Relaxed structures: C2/c Ta2O5(100) on C2/m AlNbO4(20-1)

3 cells of Ta2O5(100) on 3 of AlNbO4(20-1), with [011] along [1-12]; the film is strained by +4.8% and −0.8% in the plane and −1.1% along its normal. The learned potential PET-MAD placed the film on the substrate, for up to three pairs of terminations. DFT then relaxed up to 6 Å on each side of the interface, with the rest of the substrate held and the rest of the film rigid, and the same atoms of each slab alone.

The interface (24 Al, 24 Nb, 186 O and 36 Ta atoms), relaxed in r2SCAN+rVV10:
270
Lattice="-1.8774 7.3836 0 -11.2646 0 0 0 0 53.76" pbc="T T F"
O -11.264 5.112 6.858
O -7.509 5.112 6.858
O -3.754 5.112 6.858
Nb -9.386 5.038 7.578
Nb -5.631 5.038 7.578
Nb -1.876 5.038 7.578
O -9.387 3.496 8.474
O -5.632 3.496 8.474
O -1.877 3.496 8.474
O -9.39 6.371 8.739
O -5.635 6.371 8.739
O -1.881 6.371 8.739
O -11.265 1.669 9.407
O -7.51 1.669 9.407
O -3.755 1.669 9.407
Al -9.387 2.072 9.627
Al -5.632 2.072 9.627
Al -1.877 2.072 9.627
Al -11.264 0.053 10.307
Al -7.509 0.053 10.307
Al -3.754 0.053 10.307
O -9.387 0.377 10.506
O -5.632 0.377 10.506
O -1.877 0.377 10.506
O -9.387 2.94 11.215
O -5.633 2.94 11.215
O -1.878 2.94 11.215
O -9.388 5.833 11.26
O -5.633 5.833 11.26
O -1.878 5.833 11.26
O -11.265 0.974 12.098
O -7.51 0.974 12.098
O -3.755 0.974 12.098
Nb -9.387 4.42 12.356
Nb -5.632 4.42 12.356
Nb -1.877 4.42 12.356
Nb -9.388 1.071 12.647
Nb -5.633 1.071 12.647
Nb -1.878 1.071 12.647
O -11.265 4.503 12.917
O -7.51 4.503 12.917
O -3.755 4.503 12.917
O -11.265 7.04 13.744
O -7.51 7.04 13.744
O -3.755 7.04 13.744
O -9.387 2.557 13.773
O -5.632 2.557 13.773
O -1.877 2.557 13.773
O -9.387 5.062 14.446
O -5.632 5.062 14.446
O -1.877 5.062 14.446
Al -11.265 5.431 14.623
Al -7.51 5.431 14.623
Al -3.755 5.431 14.623
Al -9.387 3.363 15.43
Al -5.632 3.363 15.43
Al -1.877 3.363 15.43
O -11.265 3.732 15.607
O -7.51 3.732 15.607
O -3.755 3.732 15.607
O -9.387 1.754 16.309
O -5.632 1.754 16.309
O -1.877 1.754 16.309
O -11.265 6.237 16.28
O -7.51 6.237 16.28
O -3.755 6.237 16.28
O -9.387 4.29 17.137
O -5.632 4.29 17.137
O -1.877 4.29 17.137
Nb -9.387 0.342 17.413
Nb -5.632 0.342 17.413
Nb -1.877 0.342 17.413
Nb -11.265 4.408 17.69
Nb -7.51 4.408 17.69
Nb -3.755 4.408 17.69
O -11.265 0.459 17.965
O -7.51 0.459 17.965
O -3.755 0.459 17.965
O -11.265 2.995 18.794
O -7.51 2.995 18.794
O -3.755 2.995 18.794
O -11.265 5.896 18.823
O -7.51 5.896 18.823
O -3.755 5.896 18.823
O -9.387 1.018 19.496
O -5.632 1.018 19.496
O -1.877 1.018 19.496
Al -11.265 1.387 19.672
Al -7.51 1.387 19.672
Al -3.755 1.387 19.672
Al -11.265 6.702 20.48
Al -7.51 6.702 20.48
Al -3.755 6.702 20.48
O -9.387 7.071 20.656
O -5.632 7.071 20.656
O -1.877 7.071 20.656
O -11.265 2.193 21.329
O -7.51 2.193 21.329
O -3.755 2.193 21.329
O -11.265 5.094 21.358
O -7.51 5.094 21.358
O -3.755 5.094 21.358
O -9.391 0.236 22.194
O -1.872 0.239 22.187
O -5.637 0.259 22.174
Nb -11.267 3.68 22.457
Nb -7.516 3.683 22.463
Nb -3.74 3.683 22.461
Nb -11.265 0.335 22.749
Nb -7.508 0.346 22.739
Nb -3.758 0.349 22.721
O -9.389 3.788 23.02
O -5.634 3.777 23
O -1.869 3.794 23.001
O -9.366 6.303 23.814
O -5.658 6.295 23.778
O -11.267 1.831 23.876
O -7.514 1.819 23.902
O -3.749 1.818 23.881
O -1.882 6.332 23.89
O -11.277 4.378 24.586
O -7.508 4.404 24.605
O -3.736 4.373 24.55
Al -5.612 4.697 24.738
Al -9.397 4.714 24.799
Al -1.879 4.727 24.842
Al -11.265 2.709 25.459
Al -7.487 2.687 25.496
Al -3.781 2.678 25.471
O -9.373 3.096 25.711
O -5.63 3.109 25.675
O -1.902 3.09 25.715
O -5.338 5.763 26.231
O -9.672 5.841 26.302
O -1.793 5.758 26.484
O -3.937 1.235 26.59
O -11.259 1.287 26.565
O -7.348 1.258 26.684
Nb -5.671 7.03 27.403
Nb -9.368 7.066 27.545
Nb -1.837 7.198 27.544
O -7.465 6.276 27.831
O -3.815 7.235 28.063
O -9.318 0.054 28.304
O -9.3 5.245 29.215
O -6.52 0.431 29.454
O -4.623 2.557 29.49
O -10.417 2.605 29.631
O -2.023 7.345 29.632
O -5.82 6.805 29.653
O -3.786 5.158 29.783
O -6.834 4.061 29.899
O -1.322 4.213 29.87
Ta -7.518 5.784 29.867
Ta -3.889 7.162 30.133
Ta -3.12 3.489 30.231
Ta -10.732 4.323 30.184
Ta -9.669 0.71 30.347
Ta -6.356 2.126 30.253
O -2.302 1.613 30.368
O -8.212 1.891 30.665
O -10.973 6.403 30.753
O -7.865 5.942 31.769
O -10.549 1.035 32.029
O -5.805 1.766 32.004
O -3.579 3.599 32.029
O -10.259 4.062 31.998
O -3.485 6.693 31.971
O -8.175 0.845 33.339
O -1.294 3.292 33.344
O -7.4 3.576 33.314
O -5.688 5.769 33.332
O -3.059 1.097 33.365
O -11.798 5.996 33.374
Ta -7.565 5.37 33.612
Ta -10.079 0.4 33.734
Ta -10.987 4.157 33.736
Ta -4.1 6.622 33.728
Ta -6.622 1.713 33.75
Ta -3.175 2.864 33.759
O -5.682 0.101 34.444
O -0.668 0.427 34.5
O -10.051 2.549 34.49
O -5.036 2.896 34.501
O -3.166 5.023 34.478
O -9.395 5.359 34.457
O -9.247 0.162 35.626
O -7.386 2.29 35.609
O -2.363 2.623 35.626
O -11.766 4.751 35.609
O -6.744 5.084 35.626
O -4.882 7.213 35.609
Ta -1.426 1.008 36.384
Ta -9.246 2.296 36.371
Ta -5.807 3.469 36.384
Ta -2.362 4.757 36.371
Ta -10.187 5.931 36.384
Ta -6.742 7.219 36.371
O -4.984 1.619 36.751
O -11.126 1.889 36.777
O -9.364 4.08 36.751
O -4.242 4.351 36.777
O -2.481 6.541 36.751
O -8.623 6.812 36.777
O -2.15 0.96 38.127
O -8.801 1.585 38.112
O -6.531 3.421 38.127
O -1.917 4.047 38.112
O -10.912 5.883 38.127
O -6.298 6.508 38.112
O -11.088 0.648 39.461
O -5.971 0.924 39.487
O -4.204 3.109 39.461
O -10.352 3.385 39.487
O -8.585 5.57 39.461
O -3.468 5.846 39.487
Ta -1.705 0.246 39.864
Ta -9.527 1.537 39.854
Ta -6.085 2.707 39.864
Ta -2.643 3.998 39.854
Ta -10.466 5.168 39.864
Ta -7.024 6.459 39.854
O -3.567 0.257 40.63
O -1.708 2.382 40.613
O -7.947 2.718 40.63
O -6.089 4.843 40.613
O -12.328 5.179 40.63
O -10.469 7.305 40.613
O -10.296 2.105 41.743
O -3.412 4.566 41.743
O -7.793 7.027 41.743
O -5.273 2.438 41.761
O -9.654 4.899 41.761
O -2.77 7.36 41.761
Ta -4.328 0.844 42.506
Ta -0.882 2.139 42.511
Ta -8.709 3.305 42.506
Ta -5.263 4.6 42.511
Ta -1.825 5.766 42.506
Ta -9.643 7.061 42.511
O -7.901 1.451 42.887
O -2.766 1.708 42.911
O -1.017 3.913 42.887
O -7.146 4.169 42.911
O -5.397 6.374 42.887
O -11.527 6.63 42.911
O -5.026 0.795 44.261
O -0.484 1.483 44.264
O -9.407 3.257 44.261
O -4.865 3.944 44.264
O -2.523 5.718 44.261
O -9.246 6.405 44.264
O -8.46 1.084 46.046
O -1.576 3.545 46.046
O -5.957 6.006 46.046
Ta -4.584 0.522 46.083
Ta -0.956 1.688 46.077
Ta -8.964 2.983 46.083
Ta -5.336 4.149 46.077
Ta -2.08 5.444 46.083
Ta -9.717 6.611 46.077
O -2.755 1.04 46.327
O -7.135 3.502 46.327
O -11.516 5.963 46.327
O -4.906 2.345 46.66
O -9.287 4.806 46.66
O -2.403 7.267 46.66
O -10.612 2.382 46.895
O -3.728 4.843 46.895
O -8.109 7.304 46.895

The strained slab of C2/c Ta2O5(100) alone (90 O and 36 Ta atoms), relaxed in r2SCAN+rVV10:
126
Lattice="-1.8774 7.3836 0 -11.2646 0 0 0 0 30.72" pbc="T T F"
O -0.341 0.162 6.577
O -4.721 2.623 6.577
O -9.102 5.085 6.576
O -6.05 0.203 6.814
O -10.429 2.663 6.813
O -3.546 5.125 6.814
O -8.197 1.498 7.207
O -1.313 3.958 7.205
O -5.694 6.42 7.203
Ta -10.004 0.875 7.399
Ta -6.367 2.038 7.393
Ta -3.121 3.338 7.399
Ta -10.747 4.498 7.392
Ta -7.502 5.799 7.399
Ta -3.864 6.962 7.393
O -2.5 1.46 7.455
O -6.88 3.921 7.454
O -11.261 6.382 7.453
O -10.475 1.07 9.213
O -5.914 1.748 9.211
O -3.591 3.533 9.213
O -10.295 4.208 9.21
O -7.972 5.993 9.213
O -3.411 6.67 9.21
O -8.172 0.853 10.578
O -3.031 1.107 10.597
O -1.288 3.314 10.578
O -7.411 3.568 10.597
O -5.669 5.776 10.578
O -11.792 6.029 10.597
Ta -10.053 0.425 10.963
Ta -6.6 1.717 10.968
Ta -3.169 2.887 10.963
Ta -10.98 4.178 10.968
Ta -7.55 5.348 10.963
Ta -4.097 6.639 10.968
O -5.664 0.11 11.713
O -0.646 0.442 11.732
O -10.044 2.571 11.713
O -5.027 2.904 11.732
O -3.16 5.032 11.713
O -9.408 5.365 11.732
O -9.238 0.172 12.868
O -7.376 2.3 12.851
O -2.354 2.633 12.868
O -11.757 4.762 12.851
O -6.735 5.095 12.868
O -4.873 7.223 12.851
Ta -1.417 1.018 13.627
Ta -9.237 2.306 13.614
Ta -5.798 3.479 13.627
Ta -2.353 4.768 13.614
Ta -10.178 5.941 13.627
Ta -6.734 7.229 13.614
O -4.975 1.629 13.994
O -11.117 1.899 14.02
O -9.355 4.09 13.994
O -4.233 4.361 14.02
O -2.472 6.552 13.994
O -8.614 6.822 14.02
O -2.141 0.97 15.37
O -8.792 1.596 15.354
O -6.522 3.432 15.37
O -1.908 4.057 15.354
O -10.902 5.893 15.37
O -6.289 6.518 15.354
O -11.079 0.658 16.703
O -5.962 0.934 16.729
O -4.195 3.119 16.703
O -10.343 3.395 16.729
O -8.576 5.581 16.703
O -3.459 5.856 16.729
Ta -1.696 0.256 17.107
Ta -9.518 1.547 17.096
Ta -6.077 2.717 17.107
Ta -2.634 4.008 17.096
Ta -10.457 5.179 17.107
Ta -7.015 6.47 17.096
O -3.558 0.267 17.873
O -1.699 2.393 17.856
O -7.938 2.728 17.873
O -6.08 4.854 17.856
O -12.319 5.189 17.873
O -10.46 7.315 17.856
O -10.287 2.115 18.986
O -5.264 2.448 19.003
O -3.403 4.577 18.986
O -9.645 4.909 19.003
O -7.784 7.038 18.986
O -2.761 7.371 19.003
Ta -4.319 0.854 19.748
Ta -8.7 3.315 19.748
Ta -1.816 5.777 19.748
Ta -0.873 2.149 19.754
Ta -5.254 4.61 19.754
Ta -9.634 7.071 19.754
O -7.892 1.462 20.129
O -1.008 3.923 20.129
O -5.388 6.384 20.129
O -2.757 1.718 20.154
O -7.137 4.179 20.154
O -11.518 6.64 20.154
O -5.017 0.806 21.504
O -0.475 1.493 21.506
O -9.398 3.267 21.504
O -4.856 3.954 21.506
O -2.514 5.728 21.504
O -9.237 6.415 21.506
Ta -4.575 0.532 23.326
O -8.451 1.094 23.288
Ta -0.947 1.698 23.32
Ta -8.955 2.993 23.326
O -1.567 3.555 23.288
Ta -5.327 4.16 23.32
Ta -2.071 5.454 23.326
O -5.948 6.016 23.288
Ta -9.708 6.621 23.32
O -2.746 1.051 23.57
O -7.126 3.512 23.57
O -11.507 5.973 23.57
O -4.897 2.355 23.902
O -9.278 4.816 23.902
O -2.394 7.277 23.902
O -10.603 2.392 24.138
O -3.719 4.853 24.138
O -8.1 7.314 24.138
